Relaxed structures from a DFT study of an O vacancy near the interface of amorphous Al2O3 on bixbyite In2O3(001)

They can include metastable forms and reference structures, such as a clean host or a free molecule. Learned potentials proposed many of the starting structures, and made any amorphous part.

A reaction's end (Al44HIn48O137, charge +1), relaxed in r2SCAN:
230
Lattice="10.1571 0 0 0 10.1571 0 0 0 26.5713" pbc="T T T"
O 6.504 4.048 0.11
O 1.974 4.538 0.257
O 3.888 9.486 0.338
In 2.689 7.781 0.932
In 0.224 9.842 1.047
In 7.887 2.709 1.096
In 0.094 4.98 1.056
In 7.607 7.768 1.125
In 5.301 0.586 1.231
In 2.715 2.804 1.216
In 5.354 5.447 1.24
O 9.325 1.253 2.076
O 1.209 6.45 2.127
O 6.315 9.109 2.123
O 4.211 4.048 2.216
O 4.015 6.81 2.329
O 1.73 9.181 2.404
O 3.672 1.35 2.536
O 8.753 4.147 2.464
O 6.8 6.352 2.512
O 9.083 8.671 2.455
O 6.515 1.755 2.609
O 1.384 3.645 2.667
In 7.835 0.134 3.297
In 2.663 5.259 3.292
In 0.493 7.777 3.628
In 4.924 2.685 3.74
In 9.986 2.685 3.653
In 5.525 7.773 3.653
In 2.671 0.169 3.974
In 7.803 5.235 4.035
O 8.749 1.279 4.85
O 1.353 1.716 4.817
O 6.451 3.686 4.809
O 9.123 6.819 4.785
O 4.018 8.739 4.778
O 6.803 9.206 4.838
O 3.662 4.148 4.889
O 1.744 6.368 4.872
O 9.217 4.04 5.245
O 6.331 6.449 5.225
O 1.263 9.122 5.207
O 4.104 1.346 5.277
In 0.151 0.51 6.195
In 2.686 2.724 6.199
In 7.787 2.7 6.199
In 5.229 4.9 6.201
In 0.172 5.594 6.195
In 2.675 7.791 6.201
In 7.778 7.79 6.173
In 5.246 9.979 6.189
O 6.35 1.365 7.171
O 1.275 4.067 7.202
O 4.108 6.435 7.171
O 9.193 9.135 7.168
O 6.805 4.129 7.539
O 8.748 6.37 7.541
O 1.708 1.298 7.559
O 9.111 1.739 7.634
O 1.36 6.834 7.643
O 6.436 8.749 7.598
O 3.679 9.196 7.626
O 4.026 3.68 7.661
In 7.759 0.172 8.395
In 2.691 5.259 8.426
In 0.491 2.73 8.735
In 5.579 2.716 8.73
In 4.918 7.736 8.668
In 9.964 7.801 8.722
In 2.635 0.201 9.074
In 7.792 5.23 9.058
O 6.441 6.817 9.843
O 6.77 1.288 9.937
O 3.969 1.74 9.876
O 9.118 3.668 9.87
O 1.342 8.802 9.876
O 8.724 9.207 9.938
O 1.726 4.162 9.984
O 3.664 6.467 9.96
O 1.218 1.403 10.349
O 6.372 4.054 10.297
O 9.238 6.428 10.305
In 5.11 0.615 11.274
In 2.649 2.71 11.342
In 7.778 2.707 11.274
In 0.144 4.881 11.301
In 5.263 5.591 11.274
In 7.816 7.711 11.268
In 2.652 7.873 11.305
In 0.088 10.037 11.294
H 5.373 8.389 11.755
O 6.085 9.002 12.012
O 4.142 4.038 12.166
O 1.239 6.471 12.331
O 9.165 1.395 12.398
O 6.404 1.71 12.625
O 8.733 4.126 12.633
O 6.781 6.39 12.635
O 9.014 8.812 12.647
O 4.051 6.926 12.672
O 1.618 9.23 12.668
O 3.59 1.334 12.85
O 1.346 3.684 12.756
In 2.727 5.292 13.378
In 7.689 0.172 13.488
In 0.376 7.766 13.806
In 4.907 2.726 13.884
In 9.994 2.756 13.932
In 5.421 7.636 14.121
In 7.864 5.304 14.162
In 2.535 0.083 14.297
O 3.816 4.265 14.802
O 6.957 8.91 14.804
O 8.906 6.992 14.863
O 4.122 9.035 15.047
O 1.038 1.432 15.09
O 6.705 3.543 15.084
O 8.662 1.11 15.224
O 5.805 1.204 15.2
O 2.168 6.317 15.234
O 9.323 4.174 15.342
O 6.103 6.089 15.309
O 1.091 8.926 15.44
Al 7.238 1.986 15.813
Al 7.997 8.088 15.944
Al 4.749 0.148 16.117
Al 10.136 0.181 16.112
O 3.329 1.19 16.243
Al 6.042 4.683 16.306
Al 3.058 4.927 16.286
O 1.59 3.883 16.398
Al 1.9 2.11 16.739
Al 0.042 4.774 16.736
Al 1.685 7.3 16.677
O 9.124 9.07 16.922
O 4.618 4.055 17.119
O 0.116 6.508 17.184
O 7.053 7.6 17.337
O 7.481 4.855 17.404
O 0.626 1.085 17.541
O 7.288 2.062 17.564
O 2.86 6.118 17.635
O 5.579 9.892 17.582
O 1.465 8.508 18.017
O 9.77 3.933 18.326
Al 8.011 3.45 18.447
Al 7.595 6.32 18.392
Al 9.868 8.142 18.367
O 2.437 2.788 18.464
Al 4.16 3.192 18.578
Al 5.853 8.289 18.583
Al 6.503 0.808 18.729
O 4.139 8.001 18.971
Al 0.757 0.713 19.286
O 4.998 1.798 19.371
Al 1.096 3.596 19.375
Al 3.364 6.224 19.401
O 6.206 6.588 19.381
O 8.902 6.956 19.439
Al 2.598 8.722 19.356
O 6.821 9.4 19.599
O 9.742 9.54 19.608
O 6.924 3.909 19.725
O 4.287 4.566 19.658
O 2.457 0.275 19.762
O 7.715 1.451 20.025
O 0.303 2.199 20.18
O 1.886 4.884 20.266
O 2.103 7.327 20.293
Al 5.949 5.321 20.596
Al 8.239 9.839 20.663
Al 3.941 1.016 20.778
Al 6.504 2.573 20.926
O 4.3 6.277 21.206
Al 8.577 6.79 21.253
Al 3.704 4.25 21.43
O 3.112 2.487 21.507
Al 9.289 2.278 21.589
Al 1.669 6.177 21.644
O 5.551 1.229 21.731
O 7.317 5.686 21.727
O 5.46 3.952 21.792
O 7.909 8.377 21.795
O 3.749 9.506 21.765
O 9.179 0.544 22.015
O 10.06 6.124 22
O 7.778 2.959 22.103
Al 4.005 7.731 22.194
O 0.172 3.403 22.516
O 2.519 4.688 22.707
Al 1.851 2.866 22.823
O 1.503 0.982 22.934
O 2.412 7.366 22.857
Al 6.949 4.246 23.085
Al 2.945 0.004 23.198
Al 6.958 8.301 23.341
Al 0.02 0.082 23.396
Al 9.964 4.968 23.406
Al 5.746 1.194 23.478
O 5.233 7.753 23.486
O 0.123 8.578 23.945
O 6.918 10.03 23.974
O 4.121 0.931 24.115
O 6.179 2.741 24.157
O 8.441 4.677 24.168
O 6.134 5.405 24.162
O 7.963 7.379 24.432
Al 1.768 7.718 24.535
O 1.69 3.153 24.603
O 0.867 5.886 24.559
O 2.503 9.367 24.654
O 9.511 1.066 24.775
Al 4.846 6.378 24.883
Al 2.348 4.882 25.138
O 4.13 4.605 25.312
Al 7.499 5.799 25.262
Al 7.943 0.364 25.367
O 3.15 6.829 25.439
Al 9.462 7.779 25.387
Al 0.488 2.261 25.566
Al 5.289 3.287 25.569
Al 3.244 0.488 25.742
O 6.035 6.754 26.283
O 0.89 8.085 26.32
O 8.625 9.158 26.298
O 4.24 2.023 26.425
O 1.61 1.182 26.525
O 6.96 1.187 26.508
O 9.609 3.24 26.546
O 8.805 6.349 26.538

A reaction's end (Al44HIn48O137, charge +1), relaxed in r2SCAN:
230
Lattice="10.1571 0 0 0 10.1571 0 0 0 26.5713" pbc="T T T"
O 6.513 4.066 0.103
O 1.981 4.552 0.251
O 3.894 9.5 0.341
In 2.699 7.794 0.926
In 0.102 4.999 1.04
In 0.232 9.85 1.039
In 7.895 2.727 1.087
In 7.609 7.785 1.116
In 5.308 0.605 1.226
In 2.724 2.819 1.205
In 5.359 5.465 1.239
O 9.336 1.268 2.065
O 1.216 6.466 2.126
O 6.322 9.129 2.119
O 4.218 4.066 2.208
O 4.022 6.833 2.338
O 1.739 9.199 2.408
O 3.682 1.369 2.537
O 8.765 4.168 2.453
O 6.805 6.375 2.507
O 9.09 8.685 2.45
O 6.524 1.774 2.607
O 1.401 3.66 2.659
In 7.848 0.154 3.283
In 2.667 5.28 3.284
In 10.003 2.705 3.633
In 0.506 7.799 3.625
In 5.532 7.805 3.649
In 4.934 2.708 3.733
In 2.676 0.196 3.976
In 7.825 5.272 4.018
O 8.771 1.304 4.829
O 1.363 1.745 4.82
O 6.463 3.731 4.78
O 9.136 6.852 4.787
O 4.03 8.772 4.796
O 6.818 9.238 4.831
O 3.666 4.172 4.873
O 1.754 6.394 4.874
O 9.247 4.077 5.222
O 6.349 6.498 5.215
O 1.273 9.15 5.215
O 4.103 1.376 5.281
In 0.153 0.541 6.193
In 7.823 2.742 6.155
In 2.691 2.759 6.199
In 5.234 4.955 6.154
In 0.181 5.629 6.202
In 2.678 7.82 6.207
In 7.8 7.833 6.173
In 5.265 10.019 6.179
O 6.385 1.423 7.095
O 1.284 4.096 7.212
O 4.108 6.467 7.152
O 9.204 9.172 7.185
O 6.867 4.23 7.474
O 8.764 6.413 7.547
O 1.706 1.324 7.561
O 9.12 1.78 7.622
O 4.052 3.75 7.628
O 6.445 8.799 7.587
O 1.363 6.87 7.655
O 3.701 9.213 7.67
In 7.76 0.222 8.407
In 2.69 5.292 8.438
In 5.68 2.848 8.609
In 4.96 7.733 8.638
In 0.49 2.753 8.751
In 9.957 7.823 8.755
In 2.582 0.177 9.059
In 7.818 5.272 9.08
O 3.975 1.783 9.687
O 6.653 1.328 9.844
O 6.444 6.853 9.831
H 4.816 1.31 9.883
O 9.093 3.649 9.885
O 3.668 6.537 9.94
O 1.371 8.783 9.913
O 8.736 9.243 9.948
O 1.737 4.154 9.991
O 6.36 4.104 10.253
O 9.224 6.443 10.326
O 1.269 1.387 10.362
In 7.664 2.654 11.268
In 0.098 4.853 11.326
In 5.252 5.62 11.279
In 7.769 7.756 11.306
In 0.107 10.019 11.342
In 2.646 2.697 11.382
In 2.659 7.84 11.369
In 4.863 0.128 11.668
O 4.125 4.025 12.134
O 1.224 6.434 12.333
O 6.306 8.981 12.32
O 9.11 1.358 12.366
O 6.285 1.659 12.583
O 8.685 4.06 12.63
O 6.808 6.306 12.601
O 4.029 6.856 12.689
O 9.096 8.758 12.661
O 1.651 9.203 12.701
O 1.307 3.656 12.759
O 3.495 1.348 12.927
In 2.705 5.263 13.389
In 7.647 0.097 13.458
In 0.384 7.715 13.841
In 4.914 2.728 13.865
In 9.94 2.708 13.928
In 5.516 7.68 14.001
In 7.859 5.279 14.163
In 2.495 0.054 14.375
O 3.789 4.233 14.799
O 8.883 6.974 14.877
O 6.955 8.951 14.938
O 4.148 9.033 14.974
O 1.008 1.421 15.115
O 6.701 3.539 15.083
O 8.644 1.107 15.205
O 5.762 1.225 15.211
O 2.115 6.296 15.238
O 9.329 4.163 15.333
O 6.086 6.094 15.269
O 1.065 8.904 15.471
Al 7.216 1.969 15.803
Al 7.996 8.064 15.984
Al 4.758 0.105 16.103
Al 10.098 0.176 16.132
O 3.299 1.114 16.279
Al 6.034 4.701 16.288
Al 3.047 4.91 16.287
O 1.587 3.862 16.417
Al 0.037 4.757 16.735
Al 1.663 7.28 16.694
Al 1.891 2.084 16.754
O 9.116 9.057 16.962
O 4.614 4.059 17.113
O 0.099 6.49 17.202
O 7.469 4.843 17.402
O 7.052 7.565 17.368
O 0.606 1.074 17.561
O 7.282 2.042 17.559
O 2.851 6.107 17.634
O 5.568 9.869 17.589
O 1.458 8.489 18.035
O 9.761 3.916 18.328
Al 8.001 3.433 18.438
Al 7.593 6.29 18.418
Al 9.861 8.129 18.392
O 2.44 2.772 18.474
Al 4.162 3.188 18.573
Al 5.855 8.272 18.591
Al 6.497 0.793 18.724
O 4.138 7.981 18.979
Al 0.752 0.7 19.301
O 5 1.795 19.373
Al 1.092 3.584 19.373
Al 3.364 6.215 19.4
O 6.207 6.579 19.409
Al 2.599 8.711 19.362
O 8.902 6.938 19.46
O 6.816 9.391 19.608
O 9.742 9.525 19.634
O 6.927 3.904 19.726
O 4.285 4.56 19.658
O 2.456 0.264 19.77
O 7.713 1.443 20.024
O 0.305 2.191 20.192
O 1.882 4.869 20.275
O 2.107 7.316 20.303
Al 5.946 5.309 20.609
Al 8.232 9.834 20.67
Al 3.939 1.012 20.776
Al 6.502 2.564 20.922
O 4.294 6.26 21.22
Al 8.573 6.782 21.267
Al 3.698 4.246 21.43
O 3.111 2.481 21.513
Al 9.286 2.274 21.593
Al 1.667 6.168 21.648
O 5.55 1.222 21.732
O 7.316 5.673 21.742
O 5.455 3.942 21.794
O 7.904 8.371 21.804
O 3.75 9.498 21.77
O 9.17 0.541 22.025
O 10.059 6.119 22.011
O 7.774 2.953 22.104
Al 4.001 7.723 22.193
O 0.167 3.395 22.528
O 2.515 4.683 22.717
Al 1.849 2.859 22.824
O 1.502 0.977 22.936
O 2.411 7.359 22.864
Al 6.95 4.243 23.085
Al 2.946 0.001 23.198
Al 6.955 8.3 23.347
Al 0.019 0.08 23.397
Al 9.963 4.963 23.412
Al 5.745 1.194 23.477
O 5.23 7.748 23.489
O 0.124 8.576 23.948
O 6.913 10.029 23.981
O 4.12 0.933 24.116
O 6.183 2.738 24.16
O 8.441 4.672 24.176
O 6.133 5.399 24.169
O 7.961 7.377 24.436
Al 1.769 7.72 24.537
O 1.697 3.148 24.606
O 0.865 5.885 24.567
O 2.503 9.369 24.659
O 9.514 1.065 24.779
Al 4.846 6.385 24.88
Al 2.348 4.879 25.126
O 4.128 4.612 25.31
Al 7.498 5.794 25.267
Al 7.943 0.369 25.365
O 3.153 6.84 25.446
Al 9.461 7.779 25.384
Al 0.491 2.262 25.565
Al 5.294 3.303 25.562
Al 3.247 0.495 25.739
O 6.034 6.766 26.283
O 0.889 8.091 26.325
O 8.625 9.162 26.295
O 4.248 2.035 26.422
O 1.616 1.188 26.527
O 6.97 1.196 26.512
O 9.619 3.249 26.541
O 8.806 6.355 26.541

A reaction's end (Al44HIn48O137, charge +1), relaxed in r2SCAN:
230
Lattice="10.1571 0 0 0 10.1571 0 0 0 26.5713" pbc="T T T"
O 6.573 4.011 0.118
O 1.971 4.529 0.198
O 3.874 9.412 0.327
In 2.665 7.711 0.896
In 0.093 4.943 0.988
In 0.226 9.783 1.039
In 7.893 2.667 1.121
In 7.584 7.711 1.108
In 5.279 0.529 1.236
In 2.713 2.781 1.154
In 5.297 5.385 1.153
O 9.335 1.206 2.081
O 1.195 6.399 2.098
O 6.301 9.059 2.118
O 4.205 3.996 2.206
O 3.992 6.761 2.311
O 9.072 8.617 2.431
O 1.725 9.12 2.416
O 3.66 1.31 2.527
O 8.778 4.115 2.463
O 6.763 6.28 2.479
O 6.508 1.703 2.62
O 1.393 3.575 2.634
In 2.651 5.189 3.246
In 7.855 0.098 3.266
In 0.472 7.722 3.593
In 5.52 7.696 3.62
In 4.915 2.66 3.726
In 9.993 2.654 3.652
In 2.656 0.147 3.965
In 7.791 5.192 4.007
O 1.356 1.688 4.839
O 6.444 3.651 4.809
O 1.7 6.277 4.819
O 9.117 6.779 4.773
O 4.045 8.702 4.827
O 6.855 9.133 4.78
O 8.745 1.244 4.853
O 3.658 4.127 4.897
O 9.211 4.007 5.24
O 6.333 6.415 5.218
O 1.286 9.078 5.213
O 4.103 1.316 5.264
In 5.379 9.994 6.037
In 2.65 7.657 6.073
In 0.151 0.489 6.208
In 2.694 2.705 6.222
In 7.786 2.689 6.211
In 5.234 4.875 6.204
In 0.146 5.556 6.201
In 7.805 7.75 6.172
O 4.1 6.492 7.144
O 6.341 1.349 7.178
O 1.282 4.068 7.213
O 9.2 9.118 7.175
O 8.771 6.349 7.55
O 6.45 8.729 7.545
O 1.699 1.29 7.585
O 9.115 1.739 7.636
O 6.804 4.127 7.551
O 1.381 6.862 7.616
O 4.027 3.698 7.683
O 3.983 9.53 7.915
H 4.669 10.098 8.312
In 7.775 0.175 8.414
In 2.682 5.275 8.456
In 4.998 7.665 8.671
In 5.573 2.728 8.787
In 0.464 2.763 8.755
In 9.966 7.795 8.758
In 7.798 5.238 9.092
In 2.499 0.285 9.221
O 6.476 6.819 9.849
O 6.763 1.288 9.933
O 3.976 1.696 9.949
O 9.108 3.691 9.893
O 3.684 6.501 9.94
O 1.353 8.797 9.901
O 8.741 9.226 9.945
O 1.716 4.177 9.999
O 6.357 4.083 10.308
O 9.218 6.462 10.329
O 1.149 1.459 10.411
In 7.767 2.732 11.299
In 0.136 4.922 11.338
In 5.271 5.631 11.318
In 7.754 7.803 11.312
In 5.136 0.532 11.377
In 2.655 2.737 11.392
In 2.702 7.901 11.355
In 0.069 10.037 11.364
O 4.124 4.082 12.179
O 6.244 9.13 12.212
O 1.254 6.498 12.338
O 9.136 1.408 12.412
O 6.373 1.83 12.616
O 6.81 6.39 12.63
O 8.742 4.151 12.663
O 4.039 6.908 12.693
O 9.07 8.794 12.684
O 1.651 9.261 12.682
O 1.341 3.711 12.788
O 3.58 1.375 12.883
In 2.721 5.322 13.413
In 7.63 0.171 13.452
In 0.405 7.771 13.844
In 4.917 2.796 13.871
In 9.971 2.773 13.96
In 5.492 7.769 13.976
In 7.878 5.345 14.194
In 2.527 0.131 14.321
O 3.863 4.345 14.837
O 8.924 7.016 14.914
O 6.961 8.987 14.885
O 4.137 9.101 15.017
O 1.048 1.486 15.13
O 6.718 3.607 15.084
O 8.667 1.157 15.213
O 5.8 1.288 15.179
O 2.109 6.352 15.247
O 6.105 6.179 15.282
O 9.355 4.21 15.39
O 1.095 8.975 15.456
Al 7.248 2.04 15.801
Al 7.992 8.118 15.955
Al 4.758 0.217 16.081
Al 10.122 0.228 16.126
O 3.332 1.237 16.306
Al 6.011 4.755 16.267
Al 3.091 4.997 16.313
O 1.635 3.948 16.464
Al 1.72 7.374 16.687
Al 1.897 2.157 16.786
Al 0.076 4.822 16.783
O 9.117 9.101 16.936
O 4.63 4.108 17.163
O 0.178 6.552 17.26
O 7.469 4.899 17.384
O 7.036 7.648 17.351
O 5.638 9.999 17.525
O 0.599 1.136 17.569
O 7.321 2.118 17.558
O 3.034 6.27 17.599
O 1.439 8.595 18.003
Al 8.019 3.516 18.437
O 9.788 3.997 18.394
Al 7.463 6.332 18.395
Al 9.841 8.147 18.351
O 2.413 2.833 18.536
Al 5.864 8.443 18.481
Al 4.14 3.237 18.61
Al 6.525 0.881 18.713
O 4.182 8.234 18.952
O 5.942 6.513 19.235
Al 0.723 0.726 19.303
Al 3.793 6.429 19.309
Al 2.577 8.775 19.315
O 4.995 1.834 19.383
O 8.772 6.979 19.429
Al 1.089 3.603 19.495
O 6.824 9.437 19.572
O 9.729 9.527 19.637
O 6.898 3.939 19.708
O 4.198 4.596 19.717
O 2.421 0.299 19.791
O 7.698 1.47 20.025
O 2.186 7.263 20.117
O 0.267 2.192 20.225
O 1.817 4.729 20.65
Al 5.897 5.296 20.607
Al 8.211 9.878 20.664
Al 3.936 1.019 20.776
Al 6.498 2.58 20.917
O 4.378 6.358 21.201
Al 8.501 6.835 21.239
O 3.095 2.438 21.538
Al 3.625 4.231 21.506
Al 1.551 6.324 21.453
O 5.557 1.217 21.73
Al 9.32 2.297 21.662
O 7.254 5.73 21.691
O 5.441 3.937 21.786
O 7.851 8.414 21.795
O 3.735 9.488 21.765
O 9.142 0.556 22.042
O 9.997 6.177 21.953
O 7.79 3 22.082
Al 4.003 7.732 22.22
O 0.226 3.399 22.602
O 2.359 7.306 22.751
O 1.471 0.937 22.947
Al 1.911 2.807 22.933
Al 6.908 4.234 23.075
O 2.819 4.472 23.093
Al 2.923 10.143 23.183
Al 10.148 0.045 23.398
Al 9.945 4.988 23.369
Al 6.925 8.306 23.35
Al 5.716 1.179 23.476
O 5.206 7.759 23.528
O 0.109 8.535 23.924
O 6.884 10.021 23.993
O 4.091 0.906 24.114
O 8.417 4.689 24.123
O 6.165 2.723 24.156
O 6.098 5.388 24.151
O 7.943 7.369 24.415
O 0.877 5.843 24.503
Al 1.746 7.636 24.474
O 2.511 9.284 24.612
O 1.722 2.996 24.708
O 9.485 1.007 24.79
Al 4.854 6.381 24.895
Al 2.431 4.781 25.029
Al 7.487 5.782 25.239
Al 7.914 0.33 25.382
O 3.144 6.772 25.35
Al 9.445 7.755 25.373
Al 0.467 2.171 25.598
Al 5.339 3.224 25.622
O 4.224 4.604 25.582
Al 3.226 0.411 25.73
O 6.053 6.75 26.275
O 0.88 8.038 26.298
O 8.606 9.12 26.301
O 4.246 1.952 26.428
O 6.937 1.162 26.52
O 9.596 3.177 26.548
O 8.803 6.316 26.507
O 1.592 1.079 26.55

A reaction's end (Al44HIn48O137, charge +1), relaxed in r2SCAN:
230
Lattice="10.1571 0 0 0 10.1571 0 0 0 26.5713" pbc="T T T"
O 6.49 4.034 0.126
O 1.969 4.534 0.261
O 3.88 9.483 0.346
In 2.686 7.775 0.934
In 0.22 9.838 1.05
In 7.881 2.702 1.101
In 0.088 4.976 1.055
In 7.598 7.763 1.128
In 5.297 0.58 1.235
In 2.708 2.798 1.219
In 5.346 5.442 1.245
O 9.32 1.246 2.086
O 1.204 6.442 2.133
O 6.306 9.101 2.136
O 4.202 4.045 2.228
O 4.008 6.808 2.344
O 1.725 9.175 2.415
O 3.667 1.343 2.546
O 8.748 4.142 2.471
O 6.791 6.347 2.522
O 9.076 8.665 2.462
O 6.509 1.746 2.618
O 1.381 3.637 2.676
In 7.829 0.127 3.303
In 2.656 5.252 3.3
In 0.487 7.769 3.631
In 4.919 2.676 3.745
In 9.978 2.681 3.657
In 5.519 7.764 3.668
In 2.666 0.162 3.983
In 7.796 5.229 4.04
O 1.346 1.708 4.822
O 6.447 3.675 4.816
O 9.117 6.815 4.79
O 4.014 8.732 4.81
O 8.739 1.275 4.859
O 3.658 4.136 4.902
O 1.735 6.36 4.88
O 6.798 9.199 4.851
O 6.326 6.44 5.243
O 1.26 9.116 5.219
O 4.098 1.335 5.291
O 9.209 4.035 5.253
In 0.14 0.505 6.197
In 2.679 2.718 6.204
In 7.782 2.699 6.215
In 5.23 4.874 6.212
In 0.159 5.591 6.204
In 2.659 7.783 6.213
In 7.779 7.787 6.183
In 5.246 9.976 6.204
O 6.347 1.359 7.189
O 1.268 4.061 7.203
O 4.085 6.406 7.153
O 9.193 9.128 7.179
O 8.739 6.367 7.548
O 1.703 1.294 7.556
O 9.113 1.737 7.639
O 6.796 4.122 7.554
O 6.431 8.749 7.612
O 4.017 3.653 7.694
O 1.346 6.83 7.656
O 3.684 9.174 7.678
In 7.769 0.175 8.408
In 2.677 5.246 8.431
In 4.927 7.682 8.634
In 0.487 2.728 8.746
In 5.571 2.692 8.769
In 9.955 7.791 8.756
In 2.611 0.199 9.073
In 7.779 5.243 9.078
O 6.422 6.834 9.834
O 4.004 1.624 9.925
O 9.114 3.674 9.866
O 3.652 6.481 9.932
O 1.379 8.783 9.887
O 8.748 9.22 9.937
O 6.78 1.279 9.953
O 1.728 4.143 9.985
O 1.231 1.383 10.344
O 6.356 4.069 10.292
O 9.198 6.445 10.325
H 4.019 9.194 10.553
In 7.779 2.725 11.284
In 0.129 4.882 11.306
In 5.251 5.613 11.286
In 2.646 7.813 11.329
In 7.741 7.797 11.287
In 0.112 10.017 11.325
In 5.194 0.57 11.376
In 2.667 2.68 11.351
O 4.125 4.04 12.146
O 6.254 9.14 12.194
O 1.226 6.443 12.331
O 9.162 1.382 12.376
O 6.414 1.834 12.644
O 8.737 4.132 12.635
O 6.793 6.382 12.602
O 9.089 8.778 12.649
O 1.339 3.653 12.742
O 4.02 6.881 12.667
O 1.676 9.204 12.66
O 3.618 1.311 12.839
In 7.662 0.138 13.443
In 2.714 5.269 13.382
In 0.391 7.74 13.825
In 4.914 2.744 13.887
In 9.977 2.736 13.932
In 5.498 7.737 13.95
In 7.856 5.313 14.159
In 2.551 0.071 14.304
O 3.789 4.241 14.801
O 8.901 6.989 14.869
O 6.973 8.95 14.871
O 4.153 9.041 14.993
O 1.052 1.423 15.078
O 6.703 3.571 15.091
O 8.671 1.129 15.198
O 5.803 1.227 15.194
O 6.08 6.132 15.246
O 2.128 6.305 15.229
O 9.327 4.175 15.334
O 1.097 8.921 15.441
Al 7.244 2.001 15.793
Al 7.997 8.082 15.957
Al 4.775 0.132 16.092
Al 10.13 0.184 16.101
O 3.338 1.168 16.242
Al 6.035 4.742 16.279
Al 3.051 4.927 16.284
O 1.589 3.876 16.404
Al 1.913 2.1 16.73
Al 0.042 4.776 16.727
Al 1.677 7.301 16.677
O 9.13 9.07 16.927
O 4.623 4.089 17.11
O 0.11 6.51 17.19
O 7.473 4.872 17.395
O 7.057 7.593 17.352
O 0.63 1.085 17.532
O 7.296 2.061 17.553
O 2.852 6.124 17.629
O 5.578 9.89 17.579
O 1.465 8.508 18.019
O 9.766 3.936 18.319
Al 8.004 3.462 18.426
Al 7.597 6.319 18.407
Al 9.868 8.142 18.368
O 2.45 2.786 18.458
Al 4.173 3.203 18.563
Al 5.855 8.291 18.581
Al 6.51 0.81 18.717
O 4.141 7.995 18.972
Al 0.76 0.711 19.276
O 5.009 1.81 19.37
Al 1.099 3.593 19.36
Al 3.365 6.226 19.395
O 6.211 6.594 19.398
O 8.907 6.955 19.449
Al 2.6 8.72 19.354
O 6.821 9.404 19.598
O 9.744 9.54 19.609
O 6.93 3.914 19.72
O 4.29 4.57 19.654
O 2.461 0.274 19.759
O 7.719 1.451 20.026
O 0.308 2.197 20.172
O 1.887 4.878 20.264
O 2.106 7.325 20.294
Al 5.948 5.319 20.599
Al 8.238 9.839 20.66
Al 3.941 1.018 20.771
Al 6.5 2.571 20.916
O 4.295 6.271 21.212
Al 8.575 6.788 21.257
Al 3.697 4.249 21.423
O 3.109 2.484 21.508
Al 9.28 2.276 21.573
Al 1.667 6.173 21.639
O 5.548 1.228 21.729
O 7.315 5.683 21.737
O 5.456 3.95 21.789
O 7.906 8.376 21.798
O 3.747 9.503 21.768
O 9.177 0.543 22.015
O 10.059 6.122 22.004
O 7.772 2.956 22.102
Al 4 7.727 22.194
O 0.164 3.396 22.512
O 2.512 4.684 22.707
Al 1.844 2.863 22.819
O 1.501 0.98 22.941
O 2.408 7.36 22.859
Al 6.946 4.243 23.082
Al 2.944 0.003 23.198
Al 6.953 8.299 23.34
Al 0.014 0.082 23.395
Al 9.963 4.962 23.404
Al 5.742 1.193 23.474
O 5.229 7.745 23.49
O 0.12 8.578 23.952
O 6.911 10.027 23.977
O 4.12 0.929 24.12
O 6.177 2.736 24.163
O 8.44 4.674 24.171
O 6.131 5.396 24.171
O 7.958 7.38 24.437
Al 1.765 7.715 24.534
O 1.68 3.152 24.604
O 0.862 5.884 24.565
O 2.504 9.362 24.656
O 9.504 1.06 24.78
Al 4.842 6.375 24.885
Al 2.34 4.876 25.139
O 4.122 4.601 25.317
Al 7.5 5.799 25.258
Al 7.936 0.359 25.369
O 3.146 6.827 25.447
Al 9.459 7.778 25.39
Al 0.481 2.256 25.567
Al 5.282 3.283 25.57
Al 3.24 0.482 25.744
O 6.03 6.749 26.291
O 0.885 8.085 26.329
O 8.618 9.153 26.305
O 4.234 2.018 26.432
O 1.604 1.179 26.53
O 6.957 1.176 26.518
O 8.8 6.346 26.543
O 9.604 3.232 26.554
